Relaxed structures from a DFT study of SiMe4 adsorbed on bare anatase TiO2(101)

They can include metastable forms and reference structures, such as a clean host or a free molecule. Learned potentials proposed many of the starting structures, and made any amorphous part.

A slab (C4H12O96SiTi48), relaxed in r2SCAN+rVV10 with the first 36 atoms held:
161
Lattice="11.3252 0 0 0 10.2475 0 0 0 34" pbc="T T F"
O 3.773 1.525 5
O 7.548 1.525 5
O 11.323 1.525 5
O 1.885 6.649 5
O 5.661 6.649 5
O 9.436 6.649 5
O 1.886 3.627 5.66
O 5.661 3.627 5.66
O 9.436 3.627 5.66
O 3.773 8.751 5.66
O 7.548 8.751 5.66
O 11.323 8.751 5.66
Ti 3.774 3.12 5.878
Ti 7.549 3.12 5.878
Ti 11.324 3.12 5.878
Ti 1.886 8.243 5.878
Ti 5.661 8.243 5.878
Ti 9.436 8.243 5.878
Ti 3.773 0.345 6.408
Ti 7.548 0.345 6.408
Ti 11.323 0.345 6.408
O 3.773 5.083 6.402
O 7.548 5.083 6.402
O 11.323 5.083 6.402
Ti 1.885 5.469 6.408
Ti 5.66 5.469 6.408
Ti 9.435 5.469 6.408
O 1.886 10.207 6.402
O 5.661 10.207 6.402
O 9.436 10.207 6.402
O 3.773 2.171 7.378
O 7.549 2.171 7.378
O 11.324 2.171 7.378
O 1.886 7.295 7.378
O 5.661 7.295 7.378
O 9.436 7.295 7.378
O 5.661 5.042 8.449
O 1.885 5.041 8.45
O 9.436 5.041 8.45
O 3.774 10.162 8.454
O 7.548 10.162 8.454
O 11.324 10.163 8.453
Ti 3.773 1.665 9.321
Ti 7.55 1.665 9.321
Ti 11.324 1.668 9.322
Ti 1.886 6.794 9.321
Ti 5.661 6.795 9.319
Ti 9.436 6.794 9.321
O 1.886 2.068 9.371
O 5.661 2.067 9.371
O 9.436 2.068 9.371
O 3.774 7.194 9.37
O 7.549 7.194 9.37
O 11.324 7.194 9.37
O 3.773 3.564 9.938
O 7.549 3.564 9.938
O 11.324 3.565 9.94
O 1.886 8.688 9.948
O 5.661 8.688 9.948
O 9.436 8.688 9.948
Ti 5.661 3.948 9.986
Ti 1.886 3.95 9.989
Ti 9.436 3.95 9.989
Ti 3.773 9.073 9.998
Ti 7.549 9.073 9.998
Ti 11.324 9.075 9.994
O 3.772 0.606 10.846
O 7.55 0.606 10.846
O 11.324 0.609 10.845
O 1.887 5.733 10.843
O 5.661 5.735 10.843
O 9.435 5.733 10.843
O 5.661 3.529 11.949
O 1.886 3.529 11.956
O 9.436 3.529 11.956
O 3.776 8.646 11.97
O 7.547 8.646 11.97
O 11.324 8.651 11.965
Ti 3.772 0.18 12.814
Ti 7.551 0.18 12.814
Ti 11.324 0.186 12.816
Ti 1.886 5.314 12.81
Ti 5.661 5.319 12.802
Ti 9.437 5.314 12.81
O 1.886 0.571 12.863
O 5.661 0.569 12.857
O 9.436 0.571 12.863
O 3.774 5.701 12.862
O 7.548 5.701 12.862
O 11.324 5.702 12.858
O 3.773 2.067 13.427
O 7.55 2.067 13.427
O 11.324 2.068 13.431
O 1.886 7.191 13.443
O 9.437 7.191 13.443
Ti 1.887 2.469 13.48
Ti 5.661 2.461 13.465
Ti 9.436 2.469 13.479
O 5.661 7.186 13.461
Ti 3.772 7.589 13.506
Ti 7.55 7.589 13.507
Ti 11.324 7.593 13.491
O 1.884 4.223 14.345
O 5.661 4.219 14.335
O 9.439 4.223 14.345
O 3.774 9.349 14.358
O 7.549 9.349 14.358
O 11.324 9.35 14.357
O 1.885 1.976 15.428
O 5.661 1.974 15.41
O 9.438 1.976 15.428
O -0.001 7.103 15.438
O 3.752 7.098 15.457
O 7.571 7.098 15.457
Ti 5.662 3.825 16.345
Ti 1.887 3.812 16.387
Ti 9.436 3.812 16.387
O -0.001 4.198 16.379
O 3.771 4.206 16.369
O 7.552 4.206 16.369
Ti -0.001 8.933 16.401
Ti 3.775 8.932 16.399
Ti 7.548 8.932 16.399
O 1.886 9.325 16.399
O 5.661 9.327 16.389
O 9.437 9.325 16.399
Ti 1.888 1.034 16.93
Ti 5.661 1.042 16.916
Ti 9.435 1.035 16.93
Ti -0.001 6.153 16.937
Ti 3.768 6.153 16.973
Ti 7.555 6.153 16.973
O 5.662 5.661 17.101
O -0.001 0.531 17.159
O 3.776 0.535 17.154
O 7.547 0.535 17.154
O 1.879 5.645 17.166
O 9.444 5.646 17.166
O 1.895 2.639 17.802
O 9.428 2.639 17.802
O 5.662 2.652 17.777
O -0.001 7.757 17.811
O 3.783 7.775 17.819
O 7.54 7.776 17.819
H 4.056 4.339 18.963
H 7.273 4.341 18.959
H 4.145 6.065 19.519
H 7.183 6.067 19.516
C 4.122 5.012 19.823
C 7.209 5.014 19.819
H 5.67 2.192 20.395
H 3.213 4.867 20.412
H 8.119 4.871 20.406
Si 5.667 4.621 20.824
C 5.67 2.813 21.292
H 4.788 2.554 21.883
H 6.553 2.557 21.882
H 5.667 6.756 22.093
C 5.668 5.696 22.355
H 4.788 5.506 22.973
H 6.551 5.508 22.97

A slab (C4H12O96SiTi48), relaxed in r2SCAN+rVV10 with the first 36 atoms held:
161
Lattice="11.3252 0 0 0 10.2475 0 0 0 34" pbc="T T F"
O 3.773 1.525 5
O 7.548 1.525 5
O 11.323 1.525 5
O 1.885 6.649 5
O 5.661 6.649 5
O 9.436 6.649 5
O 1.886 3.627 5.66
O 5.661 3.627 5.66
O 9.436 3.627 5.66
O 3.773 8.751 5.66
O 7.548 8.751 5.66
O 11.323 8.751 5.66
Ti 3.774 3.12 5.878
Ti 7.549 3.12 5.878
Ti 11.324 3.12 5.878
Ti 1.886 8.243 5.878
Ti 5.661 8.243 5.878
Ti 9.436 8.243 5.878
Ti 3.773 0.345 6.408
Ti 7.548 0.345 6.408
Ti 11.323 0.345 6.408
O 3.773 5.083 6.402
O 7.548 5.083 6.402
O 11.323 5.083 6.402
Ti 1.885 5.469 6.408
Ti 5.66 5.469 6.408
Ti 9.435 5.469 6.408
O 1.886 10.207 6.402
O 5.661 10.207 6.402
O 9.436 10.207 6.402
O 3.773 2.171 7.378
O 7.549 2.171 7.378
O 11.324 2.171 7.378
O 1.886 7.295 7.378
O 5.661 7.295 7.378
O 9.436 7.295 7.378
O 11.324 10.166 8.45
O 1.886 5.038 8.453
O 5.661 5.039 8.452
O 9.436 5.038 8.453
O 3.774 10.165 8.45
O 7.548 10.165 8.45
Ti 3.774 1.67 9.321
Ti 7.549 1.67 9.321
Ti 11.324 1.671 9.319
Ti 1.887 6.789 9.321
Ti 5.661 6.792 9.322
Ti 9.435 6.789 9.321
O 1.886 2.07 9.37
O 5.661 2.071 9.37
O 9.436 2.07 9.37
O 3.773 7.191 9.371
O 7.549 7.191 9.371
O 11.324 7.191 9.371
O 3.774 3.564 9.948
O 7.549 3.564 9.948
O 11.324 3.564 9.948
O 1.886 8.688 9.938
O 5.661 8.688 9.94
O 9.436 8.688 9.938
Ti 1.886 3.949 9.998
Ti 9.436 3.949 9.998
Ti 5.661 3.951 9.994
Ti 3.773 9.074 9.989
Ti 7.549 9.074 9.989
Ti 11.324 9.072 9.986
O 3.773 0.609 10.843
O 7.55 0.609 10.843
O 11.324 0.611 10.843
O 1.888 5.73 10.846
O 5.661 5.732 10.845
O 9.435 5.73 10.846
O -0.001 8.653 11.949
O 1.884 3.522 11.97
O 5.661 3.527 11.964
O 9.439 3.522 11.97
O 3.774 8.653 11.956
O 7.549 8.653 11.957
Ti -0.001 0.195 12.802
Ti 3.774 0.19 12.81
Ti 7.549 0.19 12.81
Ti 1.889 5.304 12.814
Ti 5.662 5.31 12.816
Ti 9.434 5.304 12.815
O 1.886 0.577 12.862
O 5.662 0.578 12.858
O 9.437 0.577 12.862
O -0.001 5.693 12.857
O 3.774 5.694 12.863
O 7.549 5.694 12.863
O 3.775 2.067 13.443
O 7.548 2.067 13.443
O 1.888 7.191 13.427
O 5.662 7.192 13.431
O 9.436 7.191 13.427
O -0.001 2.062 13.461
Ti 1.888 2.466 13.506
Ti 5.662 2.47 13.491
Ti 9.435 2.466 13.506
Ti -0.001 7.585 13.465
Ti 3.773 7.593 13.479
Ti 7.55 7.593 13.48
O -0.001 9.343 14.335
O 3.777 9.347 14.345
O 7.547 9.347 14.346
O 1.886 4.225 14.358
O 5.662 4.226 14.357
O 9.437 4.225 14.358
O 5.662 1.978 15.437
O -0.001 7.098 15.41
O 3.776 7.1 15.428
O 7.548 7.1 15.428
O 1.909 1.974 15.456
O 9.415 1.974 15.456
Ti 0 8.948 16.345
Ti 1.885 3.808 16.399
Ti 5.662 3.809 16.401
Ti 9.438 3.808 16.399
O -0.001 4.202 16.389
O 3.775 4.201 16.399
O 7.549 4.201 16.399
Ti 3.774 8.935 16.387
Ti 7.55 8.935 16.387
O 1.89 9.329 16.369
O 5.662 9.322 16.379
O 9.434 9.329 16.369
Ti 5.662 1.029 16.937
Ti 0 6.165 16.916
Ti 3.773 6.158 16.93
Ti 7.551 6.158 16.93
Ti 1.893 1.029 16.973
Ti 9.432 1.029 16.973
O 0 0.537 17.101
O 3.782 0.521 17.165
O 7.543 0.521 17.166
O 1.885 5.658 17.154
O 5.662 5.655 17.159
O 9.44 5.658 17.154
O 5.662 2.633 17.81
O 1.878 2.651 17.819
O 9.446 2.651 17.819
O 0 7.775 17.777
O 3.766 7.762 17.802
O 7.559 7.762 17.802
H 1.61 9.461 18.959
H 9.718 9.465 18.963
H 1.525 0.939 19.517
H 9.812 0.943 19.519
C 1.548 10.133 19.82
C 9.786 10.138 19.823
H 11.324 7.313 20.393
H 2.458 9.987 20.405
H 8.877 9.996 20.412
Si 0.005 9.742 20.824
C 0.002 7.934 21.291
H 0.885 7.674 21.879
H 10.445 7.678 21.883
H 0.011 1.629 22.095
C 0.009 0.568 22.356
H 0.891 0.377 22.971
H 10.453 0.381 22.974
